Relaxed structures from a DFT study of one Xe atom in amorphous SiO2 of low density

They can include metastable forms, forms that only their symmetry keeps from distorting, and reference structures, such as a clean host or a free molecule. Many lattices were held, and may come from another functional. Learned potentials proposed many of the starting structures, and made any amorphous part.

A cell of the film with one added Xe (72 O, 36 Si and 1 Xe atoms), relaxed in r2SCAN+rVV10:
109
Lattice="12.4494 0.5335 -0.5064 0.535 12.3085 0.1234 -0.499 0.114 12.1183" pbc="T T T"
O 5.033 5.571 -0.125
O 7.4 6.509 -0.093
O 11.622 1.929 0.011
Si 7.788 3.304 0.088
Si 4.273 9.179 0.105
Si 11.581 10.517 0.072
Si 10.781 3.23 0.463
O 9.212 2.831 0.718
O 11.179 6.375 0.687
Si 6.347 5.667 0.825
O 2.918 9.694 0.819
O 10.359 10.085 1.035
O 6.961 4.204 1.155
Si 2.058 6.278 1.303
O 1.231 7.673 1.261
O 5.176 8.569 1.304
O 0.438 10.142 1.529
O 11.483 3.985 1.73
Si 1.693 9.161 1.72
Si 11.996 5.535 1.832
O 1.141 5.142 2.001
O 3.434 6.604 2.106
O 6.029 6.352 2.259
Si 4.82 7.414 2.396
Si 10.291 9.873 2.635
O 11.268 8.668 3.088
O 8.743 9.588 3.056
O 11.709 6.118 3.307
O 2.14 9.09 3.261
O 10.786 11.21 3.433
O 4.629 8.135 3.82
Si 11.689 7.512 4.135
O 3.966 10.675 4.124
O 6.641 10.909 4.075
Si 3.418 9.146 4.24
Si 7.961 10.028 4.404
O 9.514 0.932 4.838
Si 5.267 11.244 4.879
Si 10.386 11.662 4.937
O 4.696 0.531 5.064
O 0.696 7.249 5.288
O 10.587 7.48 5.321
O 7.5 8.761 5.281
O 9.013 10.874 5.324
O 7.026 1.656 5.588
O 2.925 8.664 5.685
O 9.028 3.329 5.784
Si 8.615 1.767 5.879
Xe 0.418 2.217 5.948
O 11.561 11.308 5.981
Si 5.605 1.228 6.223
O 5.221 10.457 6.303
Si 1.708 7.88 6.391
O 4.832 2.499 6.845
O 7.548 5.277 6.841
Si 10.206 7.053 6.832
O 10.112 5.439 6.932
Si 7.446 8.479 6.872
Si 8.885 4.406 6.98
O 6.209 7.459 7.137
O 0.936 9.011 7.248
Si 12.481 10.803 7.195
O 2.325 6.668 7.276
O 8.853 7.799 7.296
O 8.921 1.22 7.387
O 6.412 12.414 7.503
O 5.192 5.003 7.708
Si 5.976 10.855 7.679
Si 6.441 5.993 7.773
O 7.227 9.825 7.768
O 2.925 4.037 7.939
O 11.365 7.457 7.858
Si 4.486 3.583 7.997
O 0.956 11.486 8.298
O 8.784 3.611 8.389
Si 2.395 5.505 8.408
O 11.595 10.28 8.464
Si 8.674 2.034 8.775
O 4.99 10.725 8.94
O 0.895 5.29 8.961
O 7.211 1.639 9.331
O 6.844 6.269 9.313
O 4.937 2.958 9.431
Si -0.102 6.412 9.531
O 3.342 5.987 9.634
O 9.817 1.74 9.846
Si 12.385 9.702 9.771
Si 1.379 11.672 9.871
O 0.67 7.76 9.991
O 2.939 12.084 9.989
Si 5.84 1.821 10.18
Si 4.463 11.555 10.228
O 4.94 0.486 10.335
O 11.626 6.359 10.312
O -0.118 0.418 10.523
O 9.079 6.579 10.627
O 1.128 10.229 10.587
Si 7.587 5.978 10.698
Si 10.927 1.107 10.818
O 7.578 4.366 10.916
O 11.352 9.547 11.009
Si 3.35 6.434 11.174
O 3.505 8.052 11.213
O 10.34 4.375 11.336
Si 10.427 5.986 11.276
O 10.825 12.025 11.445
O 4.477 10.536 11.486
O 6.324 2.23 11.68
O 1.977 5.962 11.916

A cell of the film with one added Xe (72 O, 36 Si and 1 Xe atoms), relaxed in r2SCAN+rVV10:
109
Lattice="12.4494 0.5335 -0.5064 0.535 12.3085 0.1234 -0.499 0.114 12.1183" pbc="T T T"
O 7.369 6.502 -0.156
O 11.61 1.937 -0.06
Si 7.771 3.299 0.023
Si 4.256 9.175 0.047
Si 11.57 10.522 0.009
Si 10.766 3.235 0.395
Xe 3.021 2.224 0.467
O 9.198 2.833 0.65
O 11.144 6.381 0.633
Si 6.319 5.656 0.762
O 2.902 9.691 0.762
O 10.343 10.096 0.969
O 6.938 4.193 1.089
Si 2.033 6.282 1.241
O 1.208 7.677 1.202
O 5.158 8.561 1.244
O 0.423 10.145 1.472
O 11.464 3.987 1.665
Si 1.676 9.163 1.663
Si 11.968 5.539 1.772
O 1.112 5.15 1.938
O 3.41 6.6 2.044
O 6.004 6.338 2.198
Si 4.799 7.406 2.335
Si 10.272 9.878 2.569
O 11.244 8.668 3.02
O 8.724 9.595 2.991
O 11.683 6.118 3.25
O 2.123 9.084 3.204
O 10.769 11.213 3.37
O 4.613 8.126 3.759
O 6.62 10.905 4.016
Si 11.664 7.516 4.072
O 3.945 10.665 4.074
Si 3.401 9.134 4.184
Si 7.944 10.03 4.343
O 9.5 0.934 4.777
Si 5.247 11.237 4.825
Si 10.37 11.663 4.874
O 4.673 0.523 5.01
O 0.67 7.252 5.224
O 7.49 8.76 5.22
O 10.563 7.489 5.259
O 8.995 10.879 5.261
O 7.006 1.648 5.526
O 2.912 8.64 5.627
O 9.006 3.328 5.719
Si 8.595 1.765 5.816
O 11.544 11.307 5.917
Si 5.587 1.222 6.166
O 5.206 10.448 6.248
Si 1.684 7.872 6.332
O 4.816 2.495 6.789
O 7.522 5.273 6.775
Si 10.188 7.052 6.769
Si 7.431 8.476 6.811
Si 8.863 4.406 6.913
O 10.09 5.438 6.86
O 6.19 7.457 7.073
Si 12.466 10.804 7.13
O 2.283 6.654 7.221
O 8.835 7.793 7.239
O 0.922 9.014 7.183
O 8.903 1.221 7.325
O 6.395 12.408 7.446
O 5.166 5.001 7.647
Si 5.962 10.848 7.622
Si 6.416 5.99 7.708
O 7.215 9.821 7.709
O 11.352 7.45 7.792
Si 4.463 3.579 7.939
O 2.899 4.027 7.886
O 0.941 11.489 8.231
O 8.765 3.613 8.325
Si 2.367 5.494 8.355
O 11.58 10.282 8.4
Si 8.656 2.037 8.712
O 0.871 5.28 8.924
O 4.977 10.713 8.884
Si 12.328 6.949 8.97
O 6.819 6.265 9.249
O 7.193 1.641 9.266
O 4.918 2.955 9.373
O 3.321 5.985 9.573
Si 12.369 9.707 9.709
O 9.8 1.744 9.782
Si 1.366 11.677 9.802
O 0.655 7.766 9.923
O 2.928 12.077 9.921
Si 5.823 1.816 10.118
Si 4.45 11.548 10.169
O 4.932 0.476 10.269
O 11.599 6.387 10.263
O -0.129 0.432 10.447
O 1.108 10.238 10.526
Si 7.56 5.975 10.635
O 9.05 6.583 10.569
Si 10.918 1.115 10.748
O 7.556 4.363 10.851
O 11.338 9.55 10.948
Si 3.326 6.433 11.112
Si 10.399 5.997 11.22
O 3.487 8.05 11.153
O 10.324 4.385 11.271
O 4.46 10.534 11.43
O 10.825 12.03 11.376
O 6.312 2.22 11.617
O 4.504 5.676 11.934
O 1.949 5.971 11.852

A cell of the film with one added Xe (72 O, 36 Si and 1 Xe atoms), relaxed in r2SCAN+rVV10:
109
Lattice="12.5069 0.0057 0.1266 0.0006 11.9632 -0.1631 0.1262 -0.1593 12.4645" pbc="T T T"
O 10.29 1.174 0.095
Si 12.252 10.347 0.186
O 6.247 5.509 0.252
O 3.655 3.17 0.617
Si 6.96 1.169 0.692
Si 3.819 1.57 0.73
Si 7.495 6.382 0.791
O 0.58 11.527 0.816
O 5.377 1.21 1.125
O 3.255 5.66 1.135
Si 2.49 7.08 1.135
Si 12.11 5.768 1.173
O 0.897 6.728 1.197
O 11.24 9.571 1.187
Si 9.76 1.113 1.644
O 8.548 5.42 1.555
O 2.798 0.956 1.804
O 8.143 1.338 1.786
O 10.872 6.563 1.844
O 7.045 7.534 1.853
O 12.258 4.349 1.955
Si 1.6 11.91 2.024
O 10.123 11.672 2.211
O 10.529 2.305 2.388
O 2.964 7.996 2.367
Si 10.273 10.067 2.397
O 8.788 9.412 2.457
O 2.262 10.543 2.553
Si 9.634 5.906 2.669
Si 11.288 3.576 3.003
Si 7.918 8.179 3.066
O 0.749 0.696 3.332
Si 2.414 9.154 3.35
O 10.174 4.646 3.515
O 8.955 7.035 3.602
O 11.027 9.605 3.74
O 0.974 8.651 3.866
O 12.225 3.075 4.2
O 6.934 8.57 4.281
Si 0.337 1.665 4.545
O 3.408 9.377 4.589
Si 12.153 9.106 4.768
O 11.721 0.918 5.539
O 1.599 2.016 5.485
O 11.664 7.84 5.639
O 12.491 10.368 5.744
O 9.952 11.041 5.798
Si 6.797 8.929 5.854
O 7.412 10.418 6.049
Si 3.736 9.517 6.159
Si 11.441 11.529 6.181
O 5.259 8.989 6.337
O 3.495 11.05 6.641
O 7.681 7.895 6.769
Si 8.743 10.851 6.837
Xe 9.376 3.743 6.851
Si 1.755 2.446 7.034
O 2.74 8.613 7.038
O 1.869 4.038 7.202
O 12.324 5.772 7.245
Si 11.728 7.285 7.16
O 3.036 1.608 7.57
O 10.206 7.296 7.693
O 8.539 0.278 7.774
O 11.519 11.798 7.777
O 0.46 2.019 7.922
Si 8.83 8.107 7.919
O 0.256 8.203 7.914
O 9.151 9.697 7.909
Si 2.992 0.041 8.009
Si 1.06 5.184 7.999
O 2.12 6.39 8.225
Si 1.855 7.993 8.221
O 1.489 11.685 8.396
Si 0.132 0.625 8.676
O 3.969 11.783 9.083
Si 8.372 0.433 9.361
O 0.504 4.622 9.434
O 8.301 7.66 9.364
O 7.91 1.959 9.589
O 2.308 8.646 9.65
O 7.282 11.293 9.675
O 9.687 0.122 10.206
O 12.116 0.947 10.307
O 5.456 1.622 10.403
O 6.608 4.08 10.366
O 6.133 6.696 10.473
Si 4.516 0.319 10.648
Si 6.798 2.504 10.611
O 1.024 6.757 10.743
Si 7.457 7.619 10.718
Si 0.707 5.19 10.933
Si 1.826 8.1 11.105
Si 6.784 10.675 11.088
O 5.205 10.97 11.141
Si 10.921 0.274 11.205
O 4.294 4.865 11.205
Si 5.847 5.262 11.173
O 7.073 9.111 11.188
O 11.471 10.79 11.467
O 1.859 4.346 11.716
O 3.453 0.792 11.765
O 0.897 9.167 11.847
O 8.283 6.93 11.94
O 7.301 2.242 12.125
O 11.948 5.205 12.079
O 2.96 7.694 12.195
O 7.436 11.526 12.308
Si 3.321 4.396 12.412

A cell of the film with one added Xe (72 O, 36 Si and 1 Xe atoms), relaxed in r2SCAN+rVV10:
109
Lattice="12.5069 0.0057 0.1266 0.0006 11.9632 -0.1631 0.1262 -0.1593 12.4645" pbc="T T T"
O 10.321 1.179 0.108
Si 12.252 10.34 0.181
O 6.245 5.515 0.268
O 3.656 3.159 0.619
Si 6.981 1.163 0.68
Si 3.832 1.559 0.716
Si 7.497 6.386 0.804
O 0.585 11.517 0.807
O 5.396 1.211 1.105
O 3.26 5.65 1.137
Si 2.492 7.07 1.131
Si 12.114 5.755 1.19
O 0.901 6.717 1.204
O 11.245 9.563 1.186
O 8.547 5.423 1.57
Si 9.774 1.112 1.651
O 2.816 0.928 1.786
O 8.156 1.334 1.782
O 10.876 6.553 1.858
O 7.049 7.541 1.864
O 12.263 4.344 1.988
Si 1.604 11.904 2.016
O 10.139 11.67 2.216
O 10.529 2.307 2.404
O 2.976 7.996 2.352
Si 10.286 10.064 2.4
O 8.799 9.415 2.463
O 2.249 10.536 2.567
Si 9.634 5.904 2.685
Si 11.283 3.574 3.031
Si 7.925 8.186 3.074
O 0.755 0.711 3.312
Si 2.417 9.14 3.346
O 10.169 4.646 3.541
O 8.958 7.039 3.613
O 11.046 9.597 3.738
O 0.985 8.616 3.859
O 12.207 3.061 4.234
O 6.944 8.587 4.287
Si 0.34 1.65 4.548
O 3.413 9.358 4.586
Si 12.167 9.077 4.762
O 11.742 0.876 5.543
O 1.608 2 5.481
O 11.668 7.809 5.626
O 12.519 10.33 5.747
O 9.981 10.993 5.821
Si 6.805 8.941 5.86
O 7.425 10.427 6.068
Si 3.739 9.504 6.156
Si 11.471 11.489 6.192
O 5.266 8.995 6.339
O 3.492 11.038 6.632
O 7.687 7.904 6.772
Xe 5.378 5.067 6.945
Si 8.763 10.844 6.856
Si 1.759 2.431 7.03
O 2.751 8.591 7.036
O 1.855 4.022 7.203
Si 11.725 7.265 7.152
O 12.302 5.746 7.254
O 3.048 1.601 7.563
O 10.203 7.292 7.682
O 8.585 0.288 7.769
O 11.555 11.757 7.789
O 0.469 1.992 7.919
Si 8.831 8.101 7.928
O 0.257 8.187 7.896
O 9.143 9.694 7.945
Si 3.014 0.034 8.005
Si 1.044 5.164 8.005
O 2.106 6.37 8.224
Si 1.854 7.975 8.212
O 1.522 11.675 8.416
Si 0.157 0.601 8.686
O 4.014 11.784 9.062
Si 8.395 0.465 9.35
O 0.497 4.603 9.444
O 8.306 7.621 9.363
O 7.92 1.991 9.552
O 2.301 8.625 9.643
O 7.308 11.325 9.67
O 9.703 0.171 10.212
O 12.147 0.931 10.318
O 5.473 1.638 10.392
O 6.629 4.094 10.385
O 6.127 6.705 10.492
Si 4.543 0.327 10.632
Si 6.819 2.515 10.599
O 1.003 6.745 10.745
Si 7.464 7.615 10.72
Si 0.702 5.176 10.941
Si 1.816 8.084 11.098
Si 6.812 10.684 11.075
O 5.234 10.981 11.129
Si 10.939 0.28 11.213
O 4.301 4.856 11.209
Si 5.851 5.266 11.187
O 7.101 9.12 11.159
O 11.461 10.783 11.468
O 3.471 0.792 11.745
O 1.865 4.34 11.717
O 0.895 9.161 11.837
O 8.283 6.933 11.95
O 7.336 2.225 12.104
O 11.952 5.181 12.099
O 2.953 7.674 12.184
O 7.461 11.516 12.308
Si 3.326 4.387 12.414

A cell of the film with one added Xe (72 O, 36 Si and 1 Xe atoms), relaxed in r2SCAN+rVV10:
109
Lattice="12.5069 0.0057 0.1266 0.0006 11.9632 -0.1631 0.1262 -0.1593 12.4645" pbc="T T T"
O 10.321 1.18 0.109
Si 12.25 10.347 0.179
O 6.252 5.515 0.267
O 3.653 3.164 0.623
Si 6.982 1.171 0.675
Si 3.831 1.564 0.715
Si 7.5 6.39 0.805
O 0.584 11.525 0.806
O 5.397 1.216 1.096
O 3.26 5.657 1.141
Si 2.493 7.077 1.131
Si 12.116 5.76 1.192
O 0.902 6.723 1.204
O 11.238 9.576 1.183
O 8.55 5.429 1.572
Si 9.774 1.119 1.653
O 2.819 0.929 1.786
O 8.156 1.343 1.778
O 10.878 6.559 1.859
O 7.051 7.547 1.863
O 12.265 4.351 1.993
Si 1.602 11.911 2.016
O 10.137 11.68 2.224
O 2.977 8.006 2.35
O 10.527 2.317 2.401
Si 10.285 10.073 2.402
O 8.797 9.424 2.469
O 2.239 10.542 2.571
Si 9.637 5.911 2.687
Si 11.283 3.581 3.033
Si 7.925 8.192 3.075
O 0.754 0.725 3.307
Si 2.416 9.146 3.348
O 10.17 4.654 3.543
O 8.961 7.047 3.613
O 11.051 9.601 3.736
O 0.987 8.614 3.864
O 12.202 3.067 4.239
O 6.941 8.585 4.289
Si 0.34 1.656 4.549
O 3.414 9.368 4.585
Si 12.167 9.079 4.763
Xe 5.701 1.444 4.863
O 11.746 0.877 5.543
O 1.609 2.008 5.481
O 11.665 7.81 5.625
O 12.521 10.332 5.748
O 9.983 10.993 5.819
Si 6.803 8.939 5.863
O 7.429 10.422 6.069
Si 3.736 9.511 6.156
Si 11.472 11.49 6.192
O 5.263 8.999 6.339
O 3.486 11.044 6.634
O 7.679 7.899 6.777
Si 8.765 10.842 6.855
Si 1.759 2.438 7.031
O 2.747 8.6 7.035
O 1.864 4.029 7.205
Si 11.723 7.266 7.151
O 12.306 5.749 7.255
O 3.044 1.606 7.568
O 10.201 7.289 7.679
O 8.587 0.287 7.766
O 11.553 11.763 7.788
O 0.466 1.999 7.915
Si 8.829 8.099 7.927
O 0.253 8.19 7.895
O 9.145 9.691 7.943
Si 3.01 0.039 8.008
Si 1.05 5.17 8.005
O 2.108 6.378 8.224
Si 1.851 7.982 8.212
O 1.518 11.682 8.42
Si 0.154 0.61 8.685
O 4.012 11.787 9.063
Si 8.393 0.467 9.347
O 0.502 4.608 9.444
O 8.308 7.623 9.366
O 7.915 1.993 9.544
O 2.296 8.633 9.643
O 7.306 11.327 9.666
O 9.699 0.176 10.213
O 12.141 0.943 10.315
O 5.472 1.641 10.391
O 6.623 4.099 10.375
O 6.129 6.71 10.495
Si 4.542 0.33 10.632
Si 6.817 2.521 10.593
O 1.001 6.751 10.745
Si 7.466 7.619 10.722
Si 0.703 5.181 10.942
Si 1.813 8.089 11.099
Si 6.812 10.689 11.073
O 5.234 10.985 11.129
Si 10.937 0.286 11.211
O 4.303 4.86 11.215
Si 5.853 5.27 11.187
O 7.103 9.125 11.16
O 11.465 10.789 11.461
O 3.47 0.798 11.743
O 1.866 4.346 11.719
O 0.894 9.164 11.842
O 8.286 6.938 11.952
O 7.337 2.233 12.098
O 11.954 5.184 12.101
O 2.953 7.679 12.183
O 7.463 11.524 12.303
Si 3.326 4.393 12.418

A cell of the film with one added Xe (72 O, 36 Si and 1 Xe atoms), relaxed in r2SCAN+rVV10:
109
Lattice="12.5069 0.0057 0.1266 0.0006 11.9632 -0.1631 0.1262 -0.1593 12.4645" pbc="T T T"
O 10.318 1.182 0.108
Si 12.253 10.345 0.181
O 6.247 5.513 0.266
O 3.659 3.167 0.616
Si 6.979 1.17 0.681
Si 3.832 1.566 0.718
Si 7.495 6.386 0.806
O 0.586 11.523 0.806
O 5.394 1.216 1.108
O 3.257 5.657 1.137
Si 2.489 7.077 1.127
Si 12.113 5.759 1.188
O 0.898 6.723 1.201
O 11.246 9.569 1.188
O 8.545 5.422 1.573
Si 9.773 1.115 1.651
O 2.812 0.942 1.789
O 8.155 1.341 1.782
O 10.872 6.555 1.855
O 7.046 7.54 1.866
O 12.263 4.348 1.986
Si 1.604 11.911 2.016
O 10.135 11.673 2.217
O 2.973 8.007 2.345
O 10.529 2.31 2.403
Si 10.284 10.067 2.4
O 8.798 9.415 2.461
O 2.255 10.545 2.562
Si 9.634 5.906 2.686
Si 11.285 3.577 3.03
Si 7.924 8.187 3.075
O 0.752 0.712 3.313
Si 2.418 9.149 3.343
O 10.171 4.649 3.541
O 8.956 7.04 3.614
O 11.042 9.599 3.74
O 0.984 8.627 3.854
O 12.21 3.065 4.232
O 6.944 8.59 4.288
Si 0.341 1.653 4.549
O 3.413 9.368 4.583
Xe 4.463 5.556 4.773
Si 12.166 9.082 4.761
O 11.741 0.882 5.544
O 1.609 2.004 5.481
O 11.673 7.809 5.623
O 12.516 10.334 5.747
O 9.978 10.999 5.819
Si 6.801 8.94 5.863
O 7.424 10.426 6.069
Si 3.735 9.51 6.154
Si 11.468 11.494 6.192
O 5.263 9.002 6.34
O 3.489 11.043 6.633
O 7.676 7.899 6.778
Si 8.761 10.845 6.855
Si 1.761 2.434 7.031
O 2.744 8.598 7.031
Si 11.724 7.265 7.148
O 1.863 4.025 7.205
O 12.306 5.747 7.252
O 3.049 1.604 7.565
O 10.2 7.29 7.674
O 8.582 0.287 7.77
O 11.552 11.764 7.788
O 0.469 1.998 7.918
Si 8.829 8.1 7.926
O 0.253 8.187 7.896
O 9.144 9.692 7.94
Si 3.011 0.037 8.007
Si 1.05 5.168 8.002
O 2.11 6.375 8.22
Si 1.851 7.979 8.209
O 1.518 11.68 8.418
Si 0.154 0.608 8.686
O 4.009 11.784 9.066
Si 8.393 0.464 9.352
O 0.501 4.607 9.441
O 8.313 7.626 9.368
O 7.919 1.99 9.556
O 2.298 8.631 9.639
O 7.305 11.323 9.67
O 9.701 0.168 10.213
O 12.142 0.938 10.316
O 5.472 1.635 10.394
O 6.619 4.095 10.376
O 6.133 6.708 10.492
Si 4.541 0.325 10.635
Si 6.815 2.518 10.599
O 1.002 6.75 10.742
Si 7.469 7.618 10.723
Si 0.702 5.18 10.939
Si 1.814 8.089 11.095
Si 6.811 10.686 11.077
O 5.232 10.979 11.131
Si 10.937 0.283 11.213
O 4.299 4.867 11.21
Si 5.851 5.27 11.184
O 7.105 9.123 11.165
O 11.462 10.787 11.468
O 3.471 0.793 11.749
O 1.864 4.344 11.716
O 0.894 9.165 11.836
O 8.285 6.934 11.954
O 7.33 2.235 12.106
O 11.952 5.185 12.096
O 2.952 7.679 12.18
O 7.459 11.524 12.306
Si 3.325 4.394 12.413

A cell of the film with one added Xe (72 O, 36 Si and 1 Xe atoms), relaxed in r2SCAN+rVV10:
109
Lattice="12.5069 0.0057 0.1266 0.0006 11.9632 -0.1631 0.1262 -0.1593 12.4645" pbc="T T T"
Si 12.245 10.308 0.113
O 6.24 5.484 0.207
Si 6.972 1.124 0.616
O 3.647 3.127 0.584
Si 3.823 1.526 0.665
Si 7.489 6.362 0.736
O 0.58 11.488 0.734
O 5.387 1.172 1.039
O 3.255 5.623 1.084
Si 12.109 5.726 1.134
O 0.896 6.688 1.144
Si 2.487 7.042 1.072
O 11.234 9.541 1.121
O 8.543 5.402 1.5
Si 9.765 1.077 1.59
O 2.814 0.883 1.733
O 8.145 1.29 1.72
O 10.872 6.528 1.8
O 7.044 7.521 1.791
O 12.255 4.318 1.937
Si 1.587 11.872 1.954
O 10.14 11.646 2.168
O 10.511 2.286 2.329
O 2.968 7.97 2.292
Si 10.281 10.037 2.341
O 8.791 9.394 2.404
O 2.212 10.501 2.515
Si 9.625 5.882 2.62
Si 11.265 3.547 2.97
Si 7.915 8.164 3.007
O 0.733 0.692 3.236
Si 2.402 9.106 3.292
O 10.152 4.62 3.476
O 8.947 7.017 3.546
O 11.044 9.556 3.673
O 0.979 8.564 3.814
O 12.175 3.028 4.179
O 6.927 8.559 4.216
Si 0.321 1.618 4.482
O 3.401 9.338 4.526
Xe 5.624 1.4 4.745
Si 12.156 9.033 4.706
O 1.591 1.97 5.412
O 11.731 0.833 5.476
O 11.652 7.766 5.569
O 12.504 10.288 5.689
Si 6.789 8.908 5.791
O 9.964 10.956 5.752
O 7.41 10.392 6.001
Si 3.724 9.473 6.097
Si 11.455 11.449 6.127
O 5.252 8.962 6.275
O 3.472 11.003 6.584
O 7.671 7.866 6.698
Si 8.747 10.809 6.788
Si 1.739 2.398 6.963
O 2.736 8.555 6.972
O 1.843 3.988 7.139
Si 11.709 7.227 7.097
O 12.285 5.708 7.21
O 3.023 1.567 7.501
O 10.186 7.259 7.624
O 8.569 0.252 7.704
O 11.533 11.722 7.723
O 0.445 1.96 7.845
O 0.244 8.15 7.838
Si 1.036 5.127 7.949
Si 8.811 8.066 7.858
O 9.124 9.659 7.876
Si 2.99 0.003 7.95
O 2.096 6.334 8.161
Si 1.842 7.939 8.151
O 1.497 11.645 8.358
Si 0.132 0.572 8.618
O 3.988 11.76 9.009
Si 8.376 0.424 9.286
O 8.277 7.588 9.291
O 0.5 4.56 9.391
O 7.907 1.951 9.492
O 2.292 8.589 9.58
O 7.28 11.288 9.599
O 9.678 0.117 10.153
O 12.115 0.908 10.246
O 5.46 1.608 10.333
O 6.618 4.059 10.321
O 6.107 6.666 10.429
Si 6.809 2.481 10.539
Si 4.524 0.302 10.576
Si 7.441 7.582 10.65
O 1.006 6.704 10.686
Si 0.7 5.136 10.888
Si 1.81 8.048 11.037
Si 6.79 10.65 11.008
Si 10.92 0.241 11.146
Si 5.84 5.229 11.128
O 7.072 9.085 11.089
O 5.213 10.954 11.073
O 4.293 4.81 11.16
O 11.461 10.747 11.393
O 3.456 0.773 11.689
O 1.857 4.3 11.672
O 0.885 9.121 11.776
O 8.27 6.904 11.877
O 7.327 2.19 12.043
O 11.947 5.148 12.043
O 2.949 7.645 12.125
O 7.45 11.479 12.238
Si 3.319 4.351 12.369
O 10.432 0.974 12.509

A cell of the film with one added Xe (72 O, 36 Si and 1 Xe atoms), relaxed in r2SCAN+rVV10:
109
Lattice="12.5069 0.0057 0.1266 0.0006 11.9632 -0.1631 0.1262 -0.1593 12.4645" pbc="T T T"
O 7.383 11.708 -0.026
O 10.329 1.241 0.139
Si 12.213 10.41 0.206
O 6.393 5.388 0.335
O 3.632 3.208 0.615
Si 7.002 1.224 0.732
Si 3.841 1.614 0.74
O 0.525 11.648 0.761
Si 7.605 6.31 0.876
O 5.411 1.297 1.141
O 3.324 5.732 1.083
Si 2.493 7.114 1.052
Si 12.158 5.71 1.219
O 0.927 6.693 1.166
O 11.252 9.626 1.244
Si 9.779 1.181 1.685
O 8.638 5.365 1.678
O 2.803 0.996 1.8
O 8.169 1.456 1.831
O 10.94 6.537 1.887
O 7.092 7.462 1.907
Si 1.568 0.011 2.135
O 12.335 4.335 2.071
O 10.091 11.719 2.236
O 2.941 8.064 2.271
O 8.762 9.433 2.415
Si 10.237 10.113 2.412
O 2.173 10.557 2.419
O 10.563 2.346 2.457
Si 9.722 5.914 2.762
Si 11.34 3.585 3.115
Si 7.965 8.179 3.076
Si 2.309 9.19 3.245
O 0.751 0.723 3.325
O 9.046 7.087 3.637
O 10.267 4.685 3.651
O 0.87 8.643 3.72
O 10.934 9.629 3.776
O 12.23 3.042 4.327
O 6.997 8.568 4.293
O 3.214 9.493 4.529
Si 0.357 1.616 4.601
Si 12.091 9.043 4.721
O 1.632 1.948 5.531
O 11.621 7.716 5.518
O 11.768 0.812 5.576
Si 6.728 8.927 5.843
O 12.462 10.241 5.768
O 9.947 10.992 5.859
O 5.137 8.975 6.084
Si 3.614 9.538 6.083
O 7.358 10.403 6.1
Si 11.456 11.434 6.23
O 3.5 11.048 6.677
O 7.521 7.897 6.854
O 2.573 8.639 6.941
Si 8.714 10.809 6.867
Si 1.761 2.422 7.072
Si 11.598 7.193 7.054
O 1.82 4.022 7.217
O 12.21 5.69 7.222
O 10.061 7.215 7.541
O 3.057 1.616 7.629
O 8.539 0.243 7.792
O 11.577 11.716 7.824
O 0.466 1.973 7.948
Si 8.747 8.066 7.938
O 12.58 8.172 7.927
O 9.105 9.647 7.935
Si 0.971 5.165 7.985
Si 3.036 0.044 8.059
Si 1.668 8.018 8.125
O 1.983 6.421 8.18
O 1.544 11.667 8.455
Si 0.171 0.579 8.719
Xe 4.998 8.704 9.07
O 4.037 11.802 9.121
Si 8.415 0.462 9.371
O 0.452 4.616 9.439
O 8.384 7.635 9.447
O 7.919 1.984 9.519
O 2.003 8.693 9.574
O 7.395 11.307 9.786
O 9.755 0.27 10.201
O 12.198 0.919 10.363
O 5.495 1.66 10.416
O 6.716 4.094 10.373
Si 6.858 2.513 10.593
Si 4.596 0.336 10.684
O 6.308 6.687 10.681
O 0.821 6.788 10.749
Si 0.673 5.192 10.934
Si 7.626 7.627 10.861
Si 1.664 8.12 11.057
Si 10.949 0.331 11.247
O 4.423 4.858 11.225
Si 6.905 10.691 11.202
O 5.324 11.024 11.217
Si 5.982 5.224 11.262
O 7.275 9.135 11.345
O 11.381 10.803 11.501
O 1.94 4.446 11.636
O 3.51 0.798 11.783
O 0.857 9.218 11.888
O 7.384 2.22 12.092
O 11.978 5.074 12.148
O 8.447 6.897 12.064
O 2.874 7.684 12.065
Si 3.376 4.445 12.382
